Relaxed structures from a DFT study of these cases:
- an O vacancy with added 2 H near the interface of monoclinic HfO2(001) on amorphous SiO2
- an O vacancy near the interface of monoclinic HfO2(001) on amorphous SiO2

They can include metastable forms and reference structures, such as a clean host or a free molecule. Learned potentials proposed many of the starting structures, and made any amorphous part.

A periodic cell (H2Hf50O177Si39, charge +1, net moment 1 μB), relaxed in HSE06:
268
Lattice="11.4649 0 0 0.1224 11.5557 0 0 0 26.6217" pbc="T T T"
O 0.523 4.074 0.033
O 10.493 1.825 0.084
O 2.877 8.636 0.072
O 7.939 8.841 0.094
O 3.447 11.316 0.077
O 1.177 6.731 0.194
O 6.137 4.145 0.285
O 2.777 2.29 0.494
O 9.642 5.288 0.525
O 0.588 9.303 0.488
O 7.451 0.255 0.603
O 5.457 7.009 0.745
Hf 5.684 11.401 0.652
Hf 3.547 6.779 0.924
Hf 9.997 9.014 0.951
Hf 0.78 2.229 1.196
Hf 7.741 4.49 1.217
Hf 9.118 0.792 1.383
Hf 4.712 3.189 1.367
Hf 2.4 10.094 1.529
Hf 0.127 5.583 1.564
O 3.604 4.901 1.744
Hf 6.819 7.994 1.658
O 1.189 0.31 1.762
O 8.298 2.689 1.791
O 5.843 9.729 1.871
O 10.629 7.354 1.991
O 5.464 1.451 2.349
O 7.741 6.165 2.445
O 10.12 10.693 2.381
O 0.904 3.772 2.523
O 3.279 8.354 2.552
O 10.817 1.745 2.718
O 8.613 8.668 2.704
O 6.293 4.024 2.799
O 1.667 6.268 2.813
O 3.844 10.959 2.771
O 3.534 2.849 3.21
O 10.328 5.117 3.217
O 8.138 0.56 3.267
O 1.239 9.732 3.25
O 5.887 7.582 3.478
Hf 0.331 11.551 3.626
Hf 7.13 2.29 3.654
Hf 2.616 4.616 3.671
Hf 9.492 6.966 3.684
Hf 4.829 9.345 3.724
Hf 3.959 1.049 4.006
Hf 10.857 3.351 4.126
Hf 6.31 5.687 4.148
Hf 1.764 7.93 4.108
Hf 8.659 10.303 4.074
O 1.925 0.785 4.396
O 6.65 10.033 4.439
O 8.851 3.036 4.482
O 4.314 5.395 4.462
O 11.221 7.557 4.555
O 5.85 1.313 5.018
O 10.539 10.55 5.031
O 1.299 3.635 5.086
O 8.21 5.929 5.099
O 3.637 8.245 5.147
O 11.145 1.466 5.319
O 4.371 10.715 5.334
O 6.593 3.773 5.351
O 2.057 6.073 5.404
O 8.948 8.384 5.355
O 3.579 2.041 5.88
O 10.493 4.383 5.934
O 1.358 8.974 5.903
O 8.277 11.298 5.912
O 5.955 6.583 6.039
Hf 1.584 1.738 6.259
Hf 8.48 4.046 6.297
Hf 10.85 8.632 6.31
Hf 6.277 10.961 6.267
Hf 3.924 6.354 6.351
Hf 9.902 0.424 6.684
Hf 5.302 2.744 6.682
Hf 3.101 9.652 6.726
Hf 0.764 5.065 6.758
Hf 7.698 7.349 6.758
O 2.131 11.445 7.028
O 8.968 2.235 7.115
O 4.347 4.525 7.116
O 6.713 9.122 7.082
O 11.303 6.86 7.224
O 6.196 1.044 7.643
O 10.869 10.282 7.633
O 1.623 3.363 7.703
O 8.575 5.639 7.753
O 3.999 7.952 7.761
O 0.095 1.293 7.938
O 6.997 3.592 7.932
O 4.781 10.513 7.92
O 2.437 5.915 8.026
O 9.35 8.195 8.02
O 8.829 0.092 8.511
O 4.261 2.425 8.514
O 2.008 9.299 8.495
O 11.114 4.715 8.606
O 6.67 7.039 8.657
Hf 7.893 1.865 8.868
Hf 3.3 4.202 8.95
Hf 5.673 8.811 8.914
Hf 1.092 11.116 8.851
Hf 10.236 6.525 9.019
Hf 4.696 0.595 9.263
Hf 7.046 5.171 9.309
Hf 9.386 9.85 9.325
Hf 0.139 2.902 9.357
Hf 2.505 7.544 9.428
O 2.7 0.256 9.658
O 7.405 9.534 9.71
O 5.075 4.908 9.795
O 9.608 2.478 9.854
O 0.528 7.119 9.894
O 6.587 0.833 10.239
O 11.264 10.132 10.193
O 1.988 3.193 10.304
O 4.46 7.729 10.386
O 0.452 1.006 10.537
O 7.316 3.307 10.496
O 8.78 5.516 10.504
O 5.154 10.22 10.505
O 2.82 5.609 10.632
O 9.723 7.916 10.711
O 4.31 1.629 11.039
O 2.127 8.83 11.088
O 8.977 10.928 11.135
O 11.205 3.933 11.228
Hf 2.318 1.214 11.511
Hf 9.184 3.626 11.571
Hf 4.746 5.941 11.574
Hf 7.076 10.419 11.59
Hf 0.166 8.28 11.679
Hf 6.117 2.187 11.767
Hf 10.761 11.534 11.819
Hf 3.863 9.471 11.898
Hf 1.548 4.601 12.02
Hf 8.535 6.995 12.216
O 7.53 8.658 12.311
O 3.033 11.147 12.333
O 5.013 3.871 12.439
H 6.614 6.191 12.429
O 1.429 6.881 12.589
O 11.031 9.834 12.697
O 9.634 1.674 12.758
O 2.544 2.898 12.829
O 7.216 0.662 12.855
O 7.608 3.07 13.014
O 3.976 7.726 12.994
O 0.695 0.65 13.138
O 9.288 4.99 13.08
O 5.481 10.506 13.078
O 10.412 7.096 13.21
O 3.255 5.373 13.272
Si 4.003 3.143 13.512
O 4.8 1.623 13.561
Si 8.248 1.703 13.618
O 0.426 4.778 13.638
Si 2.712 6.874 13.582
Si 10.553 5.579 13.937
Si 5.053 0.079 14.208
O 1.615 9.818 14.26
O 8.026 6.878 14.52
Si 0.846 11.28 14.454
H 7.231 6.335 14.561
O 3.927 3.522 15.035
O 10.801 11.017 15.045
O 3.933 11.101 15.044
O 2.312 7.399 15.066
O 8.216 1.691 15.239
O 6.151 0.275 15.364
O 10.335 5.381 15.534
Si 1.659 8.805 15.539
O 9.036 9.06 15.516
O 1.518 0.404 15.71
Si 8.3 7.697 15.945
O 0.121 8.67 16.005
Si 10.4 9.782 16.013
Si 6.91 1.407 16.214
Si 2.928 11.15 16.288
O 6.035 2.771 16.409
Si 4.633 3.6 16.47
O 6.831 7.847 16.526
O 4.808 5.182 16.749
O 2.521 9.611 16.659
Si 10.32 5.808 17.095
O 9.133 6.917 17.086
O 3.57 2.993 17.506
O 0.264 6.467 17.506
O 10.181 10.323 17.493
O 3.432 0.355 17.55
O 7.225 0.802 17.676
O 4.603 7.72 17.678
Si 4.259 6.147 17.938
Si 6.088 8.354 17.864
O 6.346 9.933 17.87
O 10.054 4.666 18.241
O 2.693 5.971 18.181
Si 3.102 1.72 18.368
O 1.527 1.746 18.686
Si 7.052 11.125 18.714
Si 1.253 6.344 18.775
Si 10.073 10.612 19.068
O 5.08 5.654 19.231
O 6.659 7.76 19.262
O 10.778 0.392 19.395
O 8.482 10.74 19.383
O 1.317 7.727 19.58
O 3.99 1.751 19.695
Si 10.744 4.377 19.72
O 0.682 5.185 19.74
Si 0.417 1.475 19.839
O 10.761 9.408 19.903
O 5.957 11.415 19.853
O 11.047 2.833 20.016
Si 6.181 6.452 20.088
O 7.438 5.499 20.346
O 1.841 10.115 20.435
Si 0.738 8.92 20.474
Si 4.829 0.801 20.686
O 9.826 4.863 20.958
O 1.206 0.986 21.183
O 5.851 1.716 21.519
O 5.459 6.822 21.493
O 3.817 11.543 21.54
Si 8.358 5.017 21.581
Si 2.216 11.223 21.571
O 5.242 4.196 21.971
O 0.559 8.47 22.022
O 7.764 3.595 22.145
Si 6.263 3.005 22.373
Si 5.033 5.69 22.567
O 8.314 6.177 22.731
O 1.727 10.59 23.001
O 3.536 5.809 23.089
Si 0.753 9.317 23.385
O 6.063 2.485 23.901
O 5.997 5.819 23.856
O 10.783 9.799 23.926
Si 7.386 6.591 24.009
O 10.135 0.684 24.309
O 1.688 4.683 24.342
O 7.109 8.154 24.254
O 11.235 2.969 24.397
Si 3.201 5.162 24.543
O 8.285 10.393 24.471
O 3.532 1.416 24.57
O 1.336 8.392 24.574
O 10.683 5.477 24.747
Si 9.811 10.749 24.776
Si 4.801 2.423 24.885
O 4.116 3.873 24.915
Si 0.317 4.345 25.046
Si 11.092 1.597 25.186
O 8.123 6.016 25.339
Si 7.277 9.408 25.278
O 1.128 1.068 25.66
O 3.443 6.205 25.692
O 5.947 10.195 25.695
Si 9.676 6.198 25.775
Si 2.764 1.086 25.961
O 10.136 7.703 25.998
Si 1.38 8.208 26.171
O 5.2 1.819 26.355
O 9.972 10.751 26.395

A periodic cell (H2Hf50O177Si39), relaxed in HSE06:
268
Lattice="11.4649 0 0 0.1224 11.5557 0 0 0 26.6217" pbc="T T T"
O 0.521 4.066 0.046
O 10.49 1.816 0.097
O 2.874 8.629 0.087
O 7.934 8.835 0.104
O 3.444 11.308 0.087
O 1.171 6.722 0.205
O 6.136 4.137 0.293
O 2.772 2.282 0.504
O 9.638 5.279 0.531
O 0.584 9.294 0.503
O 7.449 0.245 0.612
O 5.448 7.005 0.749
Hf 5.68 11.396 0.671
Hf 3.54 6.77 0.945
Hf 9.992 9.005 0.966
Hf 0.776 2.217 1.213
Hf 7.739 4.479 1.229
Hf 9.114 0.781 1.399
Hf 4.712 3.181 1.381
Hf 2.397 10.085 1.547
Hf 0.124 5.572 1.58
Hf 6.812 7.984 1.668
O 1.186 0.301 1.773
O 8.297 2.677 1.798
O 3.605 4.891 1.755
O 5.837 9.72 1.876
O 10.625 7.343 1.997
O 5.46 1.437 2.353
O 7.733 6.155 2.446
O 10.117 10.681 2.39
O 0.901 3.76 2.535
O 3.273 8.342 2.563
O 10.813 1.732 2.729
O 8.608 8.656 2.708
O 6.289 4.009 2.806
O 1.667 6.255 2.823
O 3.843 10.949 2.779
O 3.533 2.839 3.22
O 10.324 5.104 3.224
O 8.134 0.549 3.275
O 1.237 9.723 3.265
O 5.877 7.569 3.479
Hf 0.327 11.543 3.648
Hf 7.128 2.279 3.671
Hf 2.61 4.602 3.693
Hf 9.486 6.955 3.696
Hf 4.824 9.336 3.74
Hf 3.955 1.039 4.025
Hf 10.855 3.338 4.145
Hf 1.759 7.917 4.128
Hf 8.656 10.29 4.089
Hf 6.302 5.675 4.159
O 1.923 0.777 4.406
O 6.644 10.021 4.443
O 8.848 3.024 4.486
O 4.308 5.372 4.476
O 11.217 7.54 4.561
O 5.848 1.304 5.024
O 10.535 10.541 5.039
O 1.298 3.623 5.097
O 8.204 5.918 5.094
O 3.633 8.237 5.157
O 11.142 1.453 5.33
O 4.366 10.707 5.34
O 6.592 3.762 5.359
O 2.057 6.062 5.418
O 8.945 8.374 5.352
O 3.579 2.033 5.896
O 10.49 4.367 5.944
O 1.352 8.955 5.915
O 8.271 11.283 5.917
O 5.944 6.579 6.029
Hf 1.579 1.727 6.282
Hf 8.477 4.029 6.311
Hf 10.842 8.604 6.333
Hf 6.269 10.949 6.281
Hf 3.919 6.343 6.373
Hf 9.897 0.398 6.707
Hf 5.302 2.738 6.704
Hf 3.092 9.639 6.745
Hf 0.759 5.053 6.792
Hf 7.688 7.341 6.76
O 2.124 11.43 7.033
O 8.964 2.214 7.118
O 4.37 4.528 7.149
O 6.699 9.112 7.079
O 11.302 6.845 7.238
O 6.189 1.031 7.647
O 10.868 10.255 7.641
O 1.632 3.343 7.713
O 8.56 5.631 7.734
O 3.989 7.938 7.771
O 0.091 1.274 7.943
O 7.007 3.579 7.939
O 4.772 10.502 7.921
O 2.44 5.895 8.047
O 9.333 8.174 8.009
O 8.823 0.063 8.52
O 4.273 2.427 8.532
O 2.004 9.286 8.509
O 11.121 4.695 8.61
O 6.655 7.022 8.629
Hf 7.902 1.841 8.883
Hf 5.659 8.794 8.923
Hf 1.078 11.099 8.869
Hf 3.327 4.209 8.992
Hf 10.208 6.509 9.068
Hf 4.683 0.584 9.272
Hf 7.085 5.168 9.317
Hf 0.146 2.889 9.368
Hf 9.371 9.793 9.36
Hf 2.487 7.529 9.471
O 2.688 0.26 9.655
O 7.375 9.535 9.707
O 9.615 2.436 9.857
O 5.104 4.897 9.863
O 0.52 7.072 9.915
O 6.575 0.822 10.244
O 11.248 10.132 10.2
O 2 3.194 10.306
O 8.874 5.381 10.401
O 4.459 7.726 10.406
O 0.449 0.993 10.544
O 7.307 3.291 10.499
O 5.12 10.225 10.497
O 2.848 5.612 10.659
O 9.686 7.917 10.682
O 4.3 1.616 11.049
H 6.696 6.184 11.04
O 2.096 8.809 11.099
O 8.954 10.907 11.149
O 11.222 3.891 11.236
Hf 2.303 1.219 11.521
Hf 9.195 3.626 11.56
Hf 4.786 5.952 11.65
Hf 7.035 10.447 11.579
Hf 11.539 8.226 11.695
Hf 6.109 2.189 11.771
Hf 10.745 11.515 11.828
Hf 3.828 9.467 11.893
Hf 1.54 4.608 12.031
O 7.421 8.683 12.318
O 2.999 11.143 12.33
O 5.005 3.868 12.45
Hf 8.299 6.986 12.537
O 1.417 6.849 12.578
O 11.005 9.817 12.704
O 9.62 1.642 12.77
O 2.537 2.903 12.837
O 7.19 0.659 12.859
H 6.303 6.269 12.95
O 7.595 3.058 13.006
O 3.937 7.739 13
O 0.678 0.655 13.143
O 9.275 4.931 13.108
O 10.419 7.044 13.145
O 5.442 10.522 13.067
O 3.267 5.387 13.28
Si 3.993 3.144 13.525
O 4.779 1.625 13.576
Si 8.233 1.696 13.618
O 0.415 4.758 13.639
Si 2.684 6.876 13.586
Si 10.537 5.565 13.939
Si 5.025 0.075 14.212
O 1.585 9.831 14.269
O 8.197 7.021 14.496
Si 0.82 11.294 14.463
O 3.902 3.523 15.048
O 10.774 11.044 15.046
O 3.909 11.087 15.049
O 2.254 7.4 15.061
O 8.188 1.685 15.24
O 6.125 0.261 15.368
O 10.376 5.381 15.548
Si 1.602 8.807 15.537
O 1.502 0.41 15.719
O 8.95 9.206 15.742
Si 8.296 7.72 15.92
O 11.526 8.688 15.994
Si 10.382 9.849 16.074
Si 6.887 1.393 16.214
Si 2.9 11.132 16.29
O 6 2.744 16.43
Si 4.606 3.584 16.485
O 6.819 7.813 16.528
O 2.475 9.599 16.661
O 4.78 5.156 16.787
Si 10.316 5.842 17.095
O 9.135 6.939 17.085
O 3.531 2.961 17.507
O 0.258 6.509 17.526
O 10.372 10.466 17.547
O 3.413 0.321 17.559
O 7.216 0.785 17.673
O 4.59 7.71 17.693
Si 6.088 8.333 17.849
O 6.321 9.919 17.874
Si 4.245 6.142 17.955
O 2.679 5.972 18.203
O 10.072 4.693 18.254
Si 3.086 1.685 18.374
O 1.517 1.693 18.726
Si 7.053 11.1 18.702
Si 1.248 6.388 18.787
Si 10.101 10.649 19.113
O 5.056 5.656 19.26
O 6.645 7.759 19.27
O 8.493 10.708 19.346
O 10.733 0.436 19.574
O 1.352 7.779 19.579
O 3.998 1.723 19.689
Si 10.752 4.419 19.734
O 0.667 5.262 19.785
Si 0.426 1.5 19.912
O 10.769 9.424 19.94
O 5.985 11.403 19.87
O 11.104 2.888 20.05
Si 6.167 6.459 20.097
O 7.42 5.498 20.361
Si 0.756 8.951 20.488
O 1.841 10.164 20.461
Si 4.848 0.792 20.686
O 9.814 4.875 20.971
O 1.243 1.033 21.252
O 5.862 1.726 21.51
O 5.456 6.827 21.512
Si 8.347 5.026 21.59
Si 2.237 11.251 21.609
O 3.843 11.547 21.566
O 5.231 4.196 21.986
O 0.593 8.481 22.034
O 7.757 3.605 22.165
Si 6.258 3.007 22.38
Si 5.027 5.691 22.579
O 8.306 6.186 22.74
O 1.749 10.598 23.033
O 3.532 5.811 23.106
Si 0.771 9.324 23.401
O 6.053 2.473 23.904
O 5.992 5.814 23.87
O 10.795 9.802 23.932
Si 7.379 6.591 24.02
O 10.13 0.679 24.323
O 7.095 8.152 24.267
O 11.232 2.962 24.411
O 1.684 4.675 24.353
O 8.29 10.38 24.477
O 3.525 1.409 24.581
Si 3.197 5.157 24.557
O 1.34 8.39 24.59
O 10.68 5.469 24.757
Si 9.815 10.74 24.786
Si 4.795 2.416 24.894
O 4.113 3.867 24.921
Si 0.314 4.338 25.06
Si 11.089 1.59 25.201
O 8.121 6.013 25.346
Si 7.273 9.406 25.29
O 1.124 1.056 25.669
O 3.435 6.196 25.709
O 5.947 10.199 25.702
Si 9.673 6.192 25.785
Si 2.76 1.077 25.974
O 10.132 7.699 26.005
Si 1.377 8.2 26.187
O 5.197 1.813 26.363
O 9.973 10.74 26.403

A periodic cell (H2Hf50O177Si39, charge -1, net moment 1 μB), relaxed in HSE06:
268
Lattice="11.4649 0 0 0.1224 11.5557 0 0 0 26.6217" pbc="T T T"
O 10.494 1.82 0.102
O 0.519 4.072 0.05
O 2.867 8.635 0.088
O 7.93 8.834 0.097
O 3.448 11.316 0.086
O 1.163 6.728 0.201
O 6.149 4.145 0.297
O 2.77 2.291 0.502
O 9.632 5.288 0.523
O 0.579 9.302 0.507
O 7.45 0.252 0.61
Hf 5.681 11.405 0.686
O 5.436 7.014 0.75
Hf 3.529 6.775 0.961
Hf 9.987 9.011 0.973
Hf 0.777 2.224 1.225
Hf 7.747 4.481 1.242
Hf 9.113 0.787 1.409
Hf 4.722 3.187 1.393
Hf 0.121 5.579 1.588
Hf 2.399 10.092 1.554
Hf 6.807 7.985 1.671
O 1.191 0.31 1.773
O 8.307 2.682 1.803
O 3.61 4.891 1.751
O 5.842 9.726 1.875
O 10.621 7.348 1.994
O 5.463 1.438 2.351
O 7.732 6.161 2.448
O 10.118 10.684 2.388
O 0.901 3.768 2.54
O 3.276 8.351 2.559
O 10.815 1.737 2.734
O 8.606 8.662 2.7
O 6.293 4.006 2.812
O 1.679 6.263 2.805
O 3.848 10.957 2.778
O 3.538 2.845 3.221
O 10.322 5.11 3.221
O 8.135 0.555 3.274
O 1.24 9.732 3.262
O 5.876 7.576 3.475
Hf 7.136 2.287 3.691
Hf 2.61 4.609 3.7
Hf 9.484 6.966 3.704
Hf 4.828 9.345 3.747
Hf 0.332 11.553 3.658
Hf 3.959 1.046 4.038
Hf 1.761 7.924 4.132
Hf 8.657 10.294 4.097
Hf 10.854 3.346 4.162
Hf 6.304 5.681 4.17
O 1.928 0.784 4.407
O 6.646 10.028 4.441
O 8.85 3.03 4.496
O 4.311 5.375 4.467
O 11.22 7.545 4.554
O 5.852 1.317 5.024
O 10.539 10.552 5.035
O 1.303 3.631 5.098
O 8.21 5.927 5.099
O 3.634 8.248 5.146
O 11.149 1.464 5.331
O 8.949 8.387 5.336
O 4.373 10.718 5.341
O 6.599 3.775 5.369
O 2.059 6.071 5.4
O 3.586 2.04 5.9
O 10.493 4.379 5.945
O 1.353 8.964 5.905
O 8.274 11.296 5.909
O 5.942 6.592 6.012
Hf 1.583 1.736 6.296
Hf 8.477 4.045 6.34
Hf 10.842 8.613 6.334
Hf 6.274 10.955 6.294
Hf 3.918 6.35 6.374
Hf 9.898 0.408 6.719
Hf 5.307 2.752 6.727
Hf 0.765 5.062 6.804
Hf 7.684 7.347 6.771
Hf 3.095 9.642 6.753
O 2.134 11.44 7.031
O 8.972 2.228 7.122
O 4.372 4.537 7.144
O 6.711 9.127 7.079
O 11.31 6.857 7.233
O 6.195 1.036 7.647
O 10.876 10.263 7.632
O 1.638 3.349 7.714
O 8.574 5.644 7.75
O 3.992 7.944 7.748
O 0.098 1.279 7.944
O 4.777 10.504 7.925
O 7.015 3.597 7.959
O 2.44 5.904 8.019
O 9.335 8.188 7.98
O 8.818 0.067 8.506
O 4.286 2.437 8.545
O 2.003 9.293 8.497
O 11.129 4.702 8.609
O 6.636 7.022 8.587
Hf 7.91 1.853 8.899
Hf 5.651 8.794 8.941
Hf 1.088 11.102 8.874
Hf 3.331 4.229 9.005
Hf 10.206 6.525 9.066
Hf 4.698 0.585 9.287
Hf 0.156 2.899 9.383
Hf 7.078 5.196 9.381
Hf 9.371 9.792 9.362
Hf 2.486 7.521 9.483
O 2.7 0.253 9.66
O 7.382 9.503 9.73
O 5.116 4.912 9.848
O 9.633 2.435 9.863
O 0.513 7.069 9.918
O 6.585 0.828 10.24
O 11.246 10.153 10.188
O 2.019 3.187 10.308
O 8.889 5.41 10.443
O 4.4 7.786 10.371
O 0.464 0.999 10.545
O 7.333 3.265 10.502
O 5.144 10.242 10.507
O 2.823 5.621 10.606
O 9.698 7.952 10.621
H 6.69 6.539 10.981
O 4.312 1.608 11.062
O 2.068 8.833 11.092
O 8.957 10.94 11.125
O 11.239 3.895 11.239
Hf 2.315 1.212 11.527
Hf 9.204 3.637 11.576
Hf 7.055 10.432 11.602
Hf 4.894 5.929 11.675
Hf 11.526 8.224 11.693
Hf 6.124 2.19 11.783
Hf 10.746 11.523 11.816
Hf 3.819 9.452 11.873
Hf 1.579 4.626 12.021
O 3.008 11.141 12.343
O 7.551 8.746 12.41
O 5.015 3.813 12.498
Hf 8.214 6.933 12.502
O 1.437 6.869 12.562
O 11.004 9.829 12.697
O 9.63 1.633 12.787
O 2.532 2.89 12.844
O 7.196 0.651 12.87
H 6.415 6.138 12.941
O 7.604 3.048 13.023
O 0.677 0.649 13.147
O 9.307 4.896 13.136
O 10.413 7.035 13.108
O 3.951 7.803 13.055
O 5.451 10.493 13.072
O 3.287 5.405 13.269
Si 3.989 3.092 13.537
O 4.757 1.574 13.604
Si 8.241 1.685 13.625
O 0.451 4.783 13.631
Si 2.708 6.892 13.568
Si 10.563 5.578 13.921
Si 5.018 0.029 14.221
O 1.575 9.812 14.27
O 8.176 6.952 14.489
Si 0.811 11.274 14.454
O 3.879 3.498 15.055
O 2.244 7.377 15.058
O 3.918 11.019 15.074
O 10.769 11.026 15.053
O 8.184 1.666 15.252
O 6.12 0.23 15.379
O 10.421 5.407 15.54
Si 1.587 8.777 15.526
O 1.505 0.389 15.709
O 8.934 9.169 15.717
Si 8.274 7.682 15.887
O 11.505 8.652 15.97
Si 10.364 9.812 16.051
Si 6.879 1.369 16.212
Si 2.884 11.094 16.288
O 5.987 2.719 16.434
Si 4.594 3.56 16.481
O 6.8 7.807 16.509
O 2.435 9.571 16.672
O 4.771 5.131 16.792
Si 10.308 5.846 17.083
O 9.101 6.912 17.076
O 3.523 2.939 17.511
O 10.349 10.416 17.536
O 3.391 0.29 17.563
O 0.224 6.538 17.564
O 7.208 0.768 17.68
O 4.576 7.692 17.686
Si 6.075 8.316 17.831
Si 4.226 6.125 17.945
O 6.301 9.904 17.882
O 10.073 4.677 18.233
O 2.658 5.958 18.189
Si 3.072 1.659 18.365
O 1.502 1.68 18.717
Si 7.044 11.082 18.702
Si 1.237 6.375 18.797
Si 10.091 10.616 19.098
O 5.024 5.646 19.263
O 6.634 7.737 19.253
O 8.485 10.681 19.346
O 10.726 0.406 19.554
O 1.363 7.748 19.617
O 3.981 1.698 19.684
Si 10.74 4.399 19.713
O 0.662 5.229 19.78
Si 0.408 1.48 19.895
O 10.768 9.399 19.934
O 5.984 11.391 19.881
O 11.075 2.863 20.035
Si 6.148 6.446 20.085
O 7.397 5.479 20.346
Si 0.752 8.934 20.495
O 1.835 10.149 20.463
Si 4.839 0.781 20.684
O 9.798 4.862 20.948
O 1.226 1.02 21.239
O 5.844 1.729 21.505
O 5.449 6.824 21.504
Si 8.334 5.02 21.573
Si 2.226 11.244 21.605
O 3.833 11.539 21.568
O 5.22 4.198 21.992
O 0.58 8.48 22.044
O 7.746 3.602 22.159
Si 6.246 3.006 22.378
Si 5.023 5.696 22.58
O 8.297 6.192 22.712
O 1.74 10.6 23.032
O 3.53 5.823 23.113
Si 0.76 9.329 23.407
O 6.049 2.47 23.901
O 5.996 5.826 23.862
O 10.784 9.812 23.928
Si 7.384 6.605 24.003
O 10.127 0.688 24.326
O 7.097 8.165 24.253
O 11.23 2.968 24.417
O 1.69 4.668 24.357
O 8.284 10.391 24.476
O 3.523 1.421 24.584
Si 3.198 5.165 24.565
O 1.332 8.399 24.595
O 10.691 5.48 24.755
Si 9.808 10.75 24.79
Si 4.796 2.424 24.899
O 4.124 3.879 24.916
Si 0.317 4.343 25.067
Si 11.09 1.594 25.207
O 8.133 6.026 25.318
Si 7.268 9.414 25.29
O 1.126 1.055 25.662
O 3.429 6.204 25.716
O 5.943 10.207 25.703
Si 9.678 6.204 25.779
Si 2.758 1.084 25.978
O 10.134 7.71 25.999
Si 1.371 8.208 26.194
O 5.199 1.824 26.366
O 9.97 10.745 26.403
